Relaxed structures from a DFT study of a Ga dangling bond (backed by two As and one O) near the interface of Al2O3 on cation-terminated In0.5Ga0.5As(001)

They can include metastable forms and reference structures, such as a clean host or a free molecule. Learned potentials proposed many of the starting structures, and made any amorphous part.

A reaction's end (Al58As48Ga28H2In28O98, charge +1, net moment 1 μB), relaxed in HSE06:
262
Lattice="11.849 0 0 0 11.7451 0 0.4268 0.5867 31.418" pbc="T T T"
In 0.491 0.106 0.049
In 6.519 5.625 0.013
Ga 9.095 3.128 0.076
O 7.866 10.578 0.119
Ga 2.661 3.298 0.223
In 11.427 6.604 0.264
In 6.145 0.05 0.45
Ga 2.927 9.166 0.836
Ga 8.971 9.267 0.826
As 4.4 4.726 1.517
As 7.657 1.802 1.655
As 10.27 4.705 1.653
As 7.54 7.454 1.746
As 1.691 1.661 1.826
As 1.554 7.469 1.819
As 10.559 10.769 1.868
As 4.443 10.62 2.008
In 0.061 3.217 3.109
In 5.944 3.262 3.072
Ga 9.037 0.361 3.215
Ga 3.119 6.081 3.176
Ga 8.904 6.069 3.239
In 6.019 8.955 3.278
In 0.096 9.114 3.303
Ga 3.025 0.343 3.391
As 1.7 4.633 4.624
As 7.649 10.536 4.621
As 4.482 1.8 4.715
As 10.331 1.837 4.707
As 7.537 4.624 4.69
As 4.355 7.589 4.727
As 10.318 7.575 4.67
As 1.697 10.541 4.788
In 6.056 0.246 6.128
In 0.115 6.126 6.111
Ga 8.978 9.075 6.135
In 11.907 0.311 6.157
Ga 3.055 3.22 6.159
Ga 8.941 3.227 6.187
In 5.995 6.135 6.165
Ga 3.046 9.077 6.23
As 7.605 1.726 7.642
As 1.683 1.754 7.624
As 4.404 4.679 7.639
As 10.346 4.692 7.613
As 1.663 7.596 7.642
As 7.596 7.626 7.613
As 4.442 10.562 7.633
As 10.328 10.553 7.611
Ga 3.053 0.281 9.096
Ga 8.979 0.263 9.111
In 6.009 3.211 9.106
In 11.928 3.214 9.105
Ga 3.044 6.14 9.108
Ga 8.982 6.164 9.082
In 6.01 9.081 9.118
In 11.91 9.082 9.095
As 7.615 4.703 10.548
As 1.657 10.56 10.542
As 10.351 1.731 10.575
As 4.411 1.752 10.566
As 1.656 4.707 10.566
As 4.422 7.587 10.57
As 10.343 7.602 10.576
As 7.61 10.543 10.575
In 6.047 0.314 12.039
Ga 3.031 3.239 12.013
Ga 8.99 3.241 12.021
Ga 3.004 9.053 11.983
Ga 8.96 9.052 12.047
In 11.94 0.266 12.081
In 6.047 6.154 12.081
In 11.939 6.159 12.098
As 4.396 10.523 13.361
As 1.651 1.83 13.49
As 7.624 1.824 13.491
As 4.416 4.671 13.488
As 10.359 4.66 13.547
As 10.32 10.502 13.5
As 7.647 7.598 13.579
As 1.664 7.659 13.555
Ga 3.076 0.287 14.773
Ga 8.99 0.307 14.904
In 5.987 9.157 14.904
In 5.973 3.215 15.018
Ga 3.057 6.136 14.952
In 11.932 3.24 15.113
Ga 9.021 6.084 15.083
In 11.811 9.016 15.077
As 1.603 10.721 16.224
As 4.515 1.491 16.338
As 7.455 10.778 16.31
As 4.507 7.581 16.382
As 10.373 1.609 16.492
As 7.642 4.562 16.532
As 1.766 4.723 16.496
As 10.395 7.456 16.68
Ga 2.905 9.069 17.421
Ga 8.765 9.125 17.507
Ga 3.078 2.922 17.649
In 6.42 6.462 17.811
In 0.42 0.515 18.026
Ga 8.874 2.83 18.019
O 1.532 8.021 18.159
In 6.099 0.404 18.305
In 0.517 6.206 18.332
O 7.384 8.179 18.39
O 1.626 2.14 18.588
O 7.859 1.501 18.932
O 4.349 3.347 18.948
H 9.642 3.735 19.021
O 2.844 10.031 19.091
O 8.772 10.173 19.118
O 3.385 6.03 19.518
O 4.361 0.716 19.596
Al 1.381 9.002 19.6
O 5.76 10.279 19.67
O 0.745 4.634 19.768
Al 4.593 4.848 19.801
O 6.08 5.845 19.788
Al 7.245 9.31 19.765
O 11.536 9.354 19.849
O 11.666 11.782 19.938
Al 1.178 2.968 20.083
Al 10.217 10.649 20.135
Al 4.068 10.805 20.151
O 11.817 6.964 20.461
Al 4.408 2.259 20.586
Al 8.043 1.484 20.759
O 11.493 2.511 20.82
O 6.306 2.216 20.899
O 2.3 8.329 20.949
Al 3.125 6.819 21.005
O 9.602 0.494 21.117
O 2.632 2.941 21.091
O 7.221 8.217 21.192
Al 0.486 5.522 21.255
Al 11.04 8.348 21.337
O 4.784 4.03 21.379
Al 6.228 6.719 21.361
O 9.617 9.535 21.4
O 8.602 3.103 21.498
Al 11.452 0.855 21.635
O 3.223 10.629 21.794
Al 10.328 3.291 21.946
Al 6.746 3.692 21.912
O 7.378 11.938 21.924
O 2.149 5.668 21.994
O 4.583 6.932 21.984
O 4.343 1.197 22.169
O 10.99 4.915 22.237
O 1.282 0.932 22.382
Al 3.098 4.09 22.44
O 6.964 5.443 22.351
O 9.931 7.394 22.465
Al 8.528 8.553 22.49
O 0.374 9.048 22.521
Al 2.191 9.256 22.469
Al 6.02 1.094 22.617
Al 9.015 11.496 22.807
Al 2.905 12.114 22.816
O 10.9 11.435 23.012
O 11.043 2.316 23.245
O 6.562 2.696 23.357
Al 10.311 6.039 23.495
O 1.637 3.751 23.607
O 2.917 8.103 23.626
O 4.189 4.761 23.695
O 8.585 9.963 23.657
Al 1.074 2.064 23.787
Al 3.84 6.565 23.804
O 7.635 7.69 23.826
Al 11.841 10.223 23.809
O 8.878 1.163 23.953
Al 7.311 5.989 24.039
O 1.825 10.331 24.057
O 8.983 5.181 24.24
O 6.21 0.465 24.381
O 2.83 1.289 24.355
O 11.787 6.364 24.438
Al 7.374 1.777 24.598
Al 1.217 5.113 24.725
O 5.31 6.813 24.737
Al 10.343 1.687 24.907
Al 8.207 8.943 25.089
Al 2.433 8.979 25.087
O 12.121 1.463 25.232
Al 5.067 4.668 25.241
O 6.829 4.789 25.24
O 2.663 5.943 25.249
O 11.057 9.559 25.232
O 6.387 9.552 25.397
O 9.506 7.567 25.543
Al 8.565 4.146 25.712
Al 11.435 7.774 25.699
O 10.267 3.365 25.784
Al 3.724 1.475 25.88
Al 5.427 8.165 25.893
Al 6.113 11.233 25.861
O 4.647 3.043 25.965
O 7.867 2.523 26.058
O 1.278 8.317 26.205
O 3.758 8.765 26.206
O 9.781 0.506 26.282
O 1.062 4.316 26.308
O 4.612 11.827 26.543
O 8.627 9.702 26.683
Al 10.318 10.51 26.69
Al 0.768 1.058 26.836
O 4.557 5.369 26.905
Al 2.646 5.114 27.014
O 11.166 6.577 27.049
Al 9.403 6.658 27.047
O 2.422 1.496 27.119
Al 11.449 3.673 27.087
O 6.598 7.479 27.083
O 12.124 11.186 27.056
O 6.979 12.059 27.214
O 8.745 5.052 27.252
Al 8.49 1.289 27.37
Al 2.63 8.103 27.585
Al 4.876 3.677 27.73
O 11.583 2.079 27.872
O 1.949 6.462 27.978
Al 7.663 8.842 28.023
Al 5.622 6.34 28.122
O 3.125 3.82 28.205
O 10.853 9.46 28.205
Al 5.439 12.135 28.349
Al 12.138 6.213 28.439
O 4.194 7.574 28.395
O 4.934 2.112 28.473
O 8.808 2.679 28.531
O 6.286 4.625 28.471
O 8.891 7.47 28.459
O 6.101 9.71 28.451
Al 0.393 10.422 28.606
Al 3.105 1.966 28.748
Al 8.025 4.228 28.713
O 11.774 4.503 28.682
O 1.988 9.538 28.675
O 9.253 12.068 28.832
O 3.739 11.914 29.138
Al 10.592 1.405 29.222
Al 10.019 8.48 29.446
Al 5.22 8.568 29.42
O 8.474 9.511 29.504
O 11.469 7.191 29.675
Al 3.054 10.483 29.744
O 11.779 11.774 29.715
O 6.189 7.108 29.753
Al 8.078 11.16 29.769
O 6.53 12.042 29.833
O 1.744 2.136 29.917
Al 0.651 3.534 30.008
O 8.32 4.747 30.44
O 10.9 2.68 30.559
O 4.199 9.384 30.572
H 4.152 3.252 30.687
O 1.491 4.637 31.074
O 10.456 8.788 31.179
O 2.166 10.785 31.233

A reaction's end (Al58As48Ga28H2In28O98, charge +1, net moment 1 μB), relaxed in HSE06:
262
Lattice="11.849 0 0 0 11.7451 0 0.4268 0.5867 31.418" pbc="T T T"
Ga 9.183 3.136 0.053
O 7.863 10.576 0.083
In 11.374 6.591 0.265
In 6.13 11.744 0.432
Ga 2.166 3.621 0.662
Ga 2.901 9.179 0.834
Ga 8.936 9.255 0.831
As 4.09 4.974 1.323
As 7.698 1.755 1.583
As 10.23 4.718 1.697
As 1.469 7.527 1.825
As 7.459 7.518 1.766
As 10.535 10.779 1.843
As 1.538 1.633 1.871
As 4.414 10.639 2.011
H 4.586 3.731 2.082
Ga 9.016 0.319 3.226
In 11.784 3.224 3.248
Ga 8.873 6.169 3.224
Ga 2.891 6.1 3.251
In 5.987 8.994 3.334
In 0.054 9.175 3.329
Ga 3.033 0.379 3.393
In 6.331 3.048 3.357
As 4.457 1.849 4.738
As 1.592 4.637 4.727
As 4.285 7.586 4.71
As 10.295 7.621 4.696
As 7.604 10.57 4.673
As 10.243 1.799 4.776
As 7.595 4.756 4.796
As 1.683 10.594 4.791
In 6.022 0.27 6.193
In 11.889 0.317 6.207
Ga 3.024 3.265 6.218
In 5.912 6.19 6.217
In 11.892 6.179 6.189
Ga 3.012 9.093 6.229
Ga 8.945 9.102 6.166
Ga 8.935 3.249 6.276
As 7.565 7.651 7.638
As 10.304 10.561 7.644
As 1.666 1.771 7.653
As 7.569 1.757 7.692
As 4.379 4.697 7.691
As 10.326 4.711 7.686
As 1.637 7.635 7.671
As 4.406 10.564 7.653
Ga 3.031 0.291 9.116
Ga 8.96 0.28 9.134
Ga 3.014 6.173 9.132
Ga 8.94 6.185 9.116
In 5.989 9.107 9.147
In 11.886 9.104 9.136
In 5.984 3.234 9.163
In 11.923 3.23 9.15
As 10.336 1.738 10.598
As 4.388 1.754 10.592
As 1.647 4.731 10.595
As 7.594 4.725 10.589
As 4.407 7.602 10.592
As 10.319 7.611 10.599
As 1.641 10.58 10.57
As 7.596 10.563 10.598
Ga 3.017 3.25 12.022
Ga 8.979 3.253 12.033
Ga 2.991 9.068 11.992
In 6.034 0.327 12.057
In 11.923 0.279 12.103
In 6.026 6.176 12.107
In 11.919 6.173 12.114
Ga 8.945 9.066 12.055
As 4.388 10.527 13.374
As 1.642 1.841 13.503
As 7.618 1.834 13.505
As 4.405 4.675 13.501
As 10.307 10.508 13.514
As 10.352 4.663 13.56
As 7.638 7.614 13.596
As 1.653 7.672 13.564
Ga 3.068 0.295 14.766
Ga 8.987 0.318 14.906
Ga 3.047 6.145 14.944
In 5.98 9.168 14.912
In 5.963 3.22 15.019
In 11.927 3.246 15.118
Ga 9.012 6.087 15.078
In 11.803 9.024 15.081
As 1.603 10.724 16.224
As 4.515 1.485 16.334
As 7.465 10.777 16.319
As 4.501 7.582 16.38
As 10.374 1.612 16.498
As 7.637 4.564 16.529
As 1.77 4.726 16.494
As 10.393 7.451 16.681
Ga 2.904 9.07 17.413
Ga 8.771 9.118 17.502
Ga 3.086 2.923 17.629
In 6.417 6.465 17.794
In 0.425 0.515 18.019
Ga 8.876 2.84 18.009
O 1.538 8.015 18.157
In 6.107 0.402 18.281
In 0.509 6.206 18.308
O 7.384 8.176 18.382
O 1.638 2.137 18.575
O 7.87 1.5 18.922
O 4.358 3.341 18.939
H 9.637 3.746 19.018
O 2.845 10.025 19.091
O 8.782 10.158 19.125
O 3.409 6.029 19.513
O 4.371 0.706 19.587
Al 1.388 8.99 19.598
O 5.761 10.263 19.671
O 0.767 4.638 19.755
Al 4.611 4.842 19.786
O 6.097 5.839 19.778
Al 7.247 9.305 19.755
O 11.541 9.346 19.847
O 11.682 11.771 19.936
Al 1.193 2.97 20.063
Al 10.23 10.643 20.127
Al 4.077 10.795 20.139
O 11.839 6.968 20.465
Al 4.415 2.252 20.564
Al 8.06 1.473 20.741
O 11.509 2.505 20.795
O 6.318 2.201 20.889
O 2.317 8.325 20.949
Al 3.149 6.819 20.996
O 9.62 0.49 21.111
O 2.643 2.94 21.079
Al 0.516 5.522 21.239
O 7.241 8.21 21.184
Al 6.247 6.713 21.346
Al 11.055 8.348 21.336
O 4.803 4.023 21.366
O 9.637 9.55 21.419
O 8.615 3.095 21.483
Al 11.465 0.853 21.623
O 3.242 10.622 21.794
Al 10.344 3.288 21.915
Al 6.757 3.683 21.892
O 7.393 11.923 21.906
O 2.176 5.667 21.991
O 4.605 6.931 21.983
O 4.353 1.2 22.153
O 11.018 4.906 22.216
O 6.985 5.431 22.33
O 1.298 0.922 22.367
Al 3.123 4.084 22.424
O 9.943 7.389 22.457
Al 8.539 8.547 22.483
O 0.392 9.046 22.519
Al 2.209 9.251 22.467
Al 6.034 1.09 22.582
Al 9.028 11.472 22.786
Al 2.923 12.113 22.795
O 10.912 11.438 23.026
O 11.062 2.302 23.211
O 6.576 2.688 23.339
Al 10.345 6.028 23.468
O 1.659 3.745 23.593
O 2.934 8.095 23.628
O 4.207 4.754 23.686
O 8.584 9.95 23.659
Al 1.094 2.06 23.762
Al 3.858 6.558 23.784
O 7.637 7.672 23.815
Al 11.858 10.218 23.805
O 8.883 1.147 23.932
Al 7.361 5.963 24.006
O 1.839 10.322 24.062
O 9.018 5.155 24.198
O 2.848 1.289 24.336
O 6.208 0.454 24.358
O 11.815 6.35 24.424
Al 7.379 1.761 24.573
Al 1.25 5.103 24.714
O 5.304 6.785 24.758
Al 10.369 1.649 24.853
Al 8.21 8.922 25.08
Al 2.449 8.972 25.088
O 12.144 1.449 25.205
Al 5.09 4.702 25.237
O 6.861 4.781 25.216
O 11.072 9.536 25.221
O 2.694 5.927 25.259
O 6.385 9.534 25.395
O 9.518 7.545 25.518
O 10.289 3.325 25.733
Al 8.596 4.115 25.657
Al 11.458 7.759 25.68
Al 6.105 11.22 25.831
Al 3.74 1.487 25.853
Al 5.431 8.144 25.9
O 7.877 2.5 26.042
O 4.668 3.051 25.966
O 1.296 8.3 26.203
O 3.77 8.762 26.215
O 9.81 12.215 26.242
O 1.09 4.299 26.293
O 4.619 11.839 26.533
O 8.636 9.675 26.675
Al 10.331 10.478 26.674
Al 0.788 1.04 26.807
O 4.593 5.36 26.928
Al 11.462 3.655 27.035
Al 2.67 5.108 27.017
Al 9.425 6.64 27.022
O 11.187 6.58 27.033
O 12.148 11.166 27.025
O 2.438 1.504 27.098
O 6.617 7.462 27.078
O 8.81 5.012 27.193
O 6.978 12.036 27.187
Al 8.51 1.223 27.304
Al 2.646 8.088 27.588
Al 4.915 3.668 27.723
O 11.636 2.078 27.858
O 1.959 6.446 27.987
Al 7.669 8.809 28.015
Al 5.668 6.318 28.133
O 3.158 3.821 28.224
O 10.863 9.452 28.199
Al 5.439 12.132 28.328
O 6.37 4.578 28.441
Al 12.14 6.207 28.432
O 8.905 7.439 28.44
O 4.21 7.559 28.402
O 4.946 2.117 28.511
O 8.951 2.603 28.456
O 6.116 9.684 28.474
Al 8.128 4.156 28.629
O 11.757 4.493 28.629
Al 0.402 10.419 28.583
Al 3.114 1.961 28.721
O 1.994 9.527 28.673
O 9.246 12 28.777
Al 10.522 1.434 29.139
O 3.739 11.906 29.112
Al 5.235 8.537 29.443
Al 10.022 8.463 29.433
O 8.476 9.473 29.498
O 11.466 7.187 29.668
Al 3.062 10.475 29.733
Al 8.065 11.123 29.732
O 11.777 11.797 29.655
O 6.208 7.07 29.758
O 6.531 12.037 29.809
Al 0.621 3.504 29.929
O 1.83 2.198 29.967
O 8.544 4.672 30.285
O 10.928 2.633 30.534
O 4.195 9.373 30.581
O 1.247 4.737 31.023
O 10.419 8.767 31.183
O 2.168 10.816 31.214
In 0.864 0.694 31.408
In 7.14 6.1 31.352
